Relaxed crystal structures

K2PtBr6 (P4/mnc), relaxed in r2SCAN+rVV10:
{"group": "P4/mnc", "cell": {"a": 7.056, "c": 10.655}, "sites": [["Pt", "2a", 0, 0, 0], ["K", "4d", 0, 0.5, 0.25], ["Br", "4e", 0, 0, 0.2331], ["Br", "8h", 0.2866, 0.2043, 0]]}

Cu2ZrBr6 (C2), relaxed in r2SCAN+rVV10:
{"group": "C2", "cell": {"a": 6.739, "b": 11.386, "c": 6.212, "beta": 92.01}, "sites": [["Zr", "2a", 0, 0, 0], ["Cu", "4c", 0.8509, 0.1648, 0.3668], ["Br", "4c", 0.1797, 0.1781, 0.2334], ["Br", "4c", 0.1612, 0.85, 0.2643], ["Br", "4c", 0.6756, 0.002, 0.2291]]}

Pb2PdBr6 (P21/c), relaxed in r2SCAN+rVV10:
{"group": "P2_1/c", "cell": {"a": 9.492, "b": 6.612, "c": 8.338, "beta": 89.5}, "sites": [["Pd", "2a", 0, 0, 0], ["Pb", "4e", 0.2771, 0.4541, 0.8825], ["Br", "4e", 0.2452, 0.8844, 0.0264], ["Br", "4e", 0.0536, 0.307, 0.1547], ["Br", "4e", 0.4417, 0.3535, 0.173]]}

Pb2PtBr6 (P21/c), relaxed in r2SCAN+rVV10:
{"group": "P2_1/c", "cell": {"a": 9.31, "b": 6.54, "c": 8.642, "beta": 89.17}, "sites": [["Pt", "2a", 0, 0, 0], ["Pb", "4e", 0.2748, 0.4498, 0.8856], ["Br", "4e", 0.2469, 0.882, 0.0352], ["Br", "4e", 0.0489, 0.3069, 0.1515], ["Br", "4e", 0.4381, 0.3634, 0.1721]]}

Cs2CaBr6 (P2/m), relaxed in r2SCAN+rVV10:
{"group": "P2/m", "cell": {"a": 5.655, "b": 5.587, "c": 11.42, "beta": 88.88}, "sites": [["Ca", "1a", 0, 0, 0], ["Cs", "2n", 0.4953, 0.5, 0.2278], ["Br", "1d", 0.5, 0, 0], ["Br", "1b", 0, 0.5, 0], ["Br", "2m", 0.9661, 0, 0.2502], ["Br", "2m", 0.3408, 0, 0.4304]]}

Cs2PbBr6 (P21/c), relaxed in r2SCAN+rVV10:
{"group": "P2_1/c", "cell": {"a": 11.35, "b": 7.044, "c": 9.05, "beta": 104.43}, "sites": [["Cs", "4e", 0.2651, 0.0475, 0.6827], ["Pb", "2a", 0, 0, 0], ["Br", "4e", 0.0436, 0.1503, 0.3261], ["Br", "4e", 0.2704, 0.5558, 0.5661], ["Br", "4e", 0.4292, 0.5145, 0.8736]]}

Cs2CdBr6 (P21/c), relaxed in r2SCAN+rVV10:
{"group": "P2_1/c", "cell": {"a": 11.394, "b": 7.125, "c": 8.555, "beta": 104.47}, "sites": [["Cs", "4e", 0.253, 0.0458, 0.6654], ["Cd", "2a", 0, 0, 0], ["Br", "4e", 0.0273, 0.1912, 0.3133], ["Br", "4e", 0.2435, 0.5531, 0.5629], ["Br", "4e", 0.425, 0.5146, 0.8697]]}

Rb2CdBr6 (P21/c), relaxed in r2SCAN+rVV10:
{"group": "P2_1/c", "cell": {"a": 10.806, "b": 6.88, "c": 8.438, "beta": 102.28}, "sites": [["Rb", "4e", 0.2526, 0.05, 0.6632], ["Cd", "2a", 0, 0, 0], ["Br", "4e", 0.0357, 0.1743, 0.3222], ["Br", "4e", 0.2548, 0.5595, 0.5516], ["Br", "4e", 0.4278, 0.5127, 0.867]]}

Cs2CdBr6 (P2/m), relaxed in r2SCAN+rVV10:
{"group": "P2/m", "cell": {"a": 5.567, "b": 5.503, "c": 11.26, "beta": 91.32}, "sites": [["Cs", "2m", 0.4908, 0, 0.778], ["Cd", "1b", 0, 0.5, 0], ["Br", "1a", 0, 0, 0], ["Br", "1e", 0.5, 0.5, 0], ["Br", "2n", 0.0326, 0.5, 0.242], ["Br", "2n", 0.3403, 0.5, 0.5712]]}
